Relaxed structures: Cmcm NaAlF4(010) on Fd-3m C(100)

2 cells of NaAlF4(010) on 6 of C(100), with [100] along [001]; the film is strained by +2.4% and −1.3% in the plane and −0.3% along its normal. The learned potential PET-MAD placed the film on the substrate, for up to three pairs of terminations. DFT then relaxed up to 6 Å on each side of the interface, with the rest of the substrate held and the rest of the film rigid, and the same atoms of each slab alone.

The strained slab of Cmcm NaAlF4(010) alone (12 Al, 48 F and 12 Na atoms), relaxed in r2SCAN+rVV10:
72
Lattice="2.5165 2.5165 0 -7.5494 7.5494 0 0 0 33.6" pbc="T T F"
Na 0.627 0.63 6.935
F 0.907 2.867 6.932
Na -3.148 4.404 6.935
F -0.912 4.685 6.942
F -2.868 6.642 6.932
F -4.686 8.46 6.942
Al 0.001 3.772 8.142
Al -3.774 7.547 8.142
F -1.257 2.514 8.255
F -5.032 6.289 8.255
F 0.949 2.824 9.429
F -0.939 4.713 9.44
F -2.825 6.598 9.429
F -4.714 8.488 9.44
F -3.145 4.402 10.614
F -6.919 8.177 10.614
Al -1.885 5.659 10.694
Al -5.66 9.434 10.694
F 1.001 2.773 11.956
F -1 4.774 11.958
F -2.774 6.547 11.956
F -4.775 8.549 11.958
Na -1.257 2.514 12.313
Na -5.032 6.289 12.313
Na 1.886 1.885 13.925
Na -1.888 5.66 13.925
F -0.372 1.626 14.28
F -2.146 3.402 14.282
F -4.147 5.401 14.28
F -5.921 7.177 14.282
Al -1.259 2.513 15.545
Al -5.033 6.287 15.545
F -0.001 3.772 15.622
F -3.776 7.547 15.622
F -0.312 1.569 16.796
F -2.199 3.454 16.803
F -4.087 5.344 16.796
F -5.974 7.228 16.803
F -1.887 5.66 17.976
F -5.662 9.435 17.976
Al -3.145 4.401 18.053
Al -6.92 8.176 18.053
F -0.257 1.515 19.317
F -2.258 3.516 19.319
F -4.032 5.289 19.317
F -6.033 7.29 19.319
Na 0.001 3.772 19.674
Na -3.773 7.547 19.674
Na 0.628 0.627 21.287
Na -3.147 4.401 21.287
F 0.886 2.884 21.641
F -0.888 4.66 21.643
F -2.889 6.659 21.641
F -4.662 8.435 21.643
Al 0.001 3.772 22.906
Al -3.773 7.546 22.906
F -1.258 2.515 22.984
F -5.033 6.289 22.984
F 0.947 2.827 24.161
F -0.938 4.71 24.17
F -2.828 6.602 24.161
F -4.713 8.485 24.17
F -3.144 4.4 25.34
F -6.918 8.175 25.34
Al -1.887 5.66 25.456
Al -5.662 9.435 25.456
Na -1.259 2.518 26.664
F 0.977 2.798 26.657
F -0.98 4.756 26.668
Na -5.034 6.292 26.664
F -2.798 6.572 26.657
F -4.755 8.53 26.668
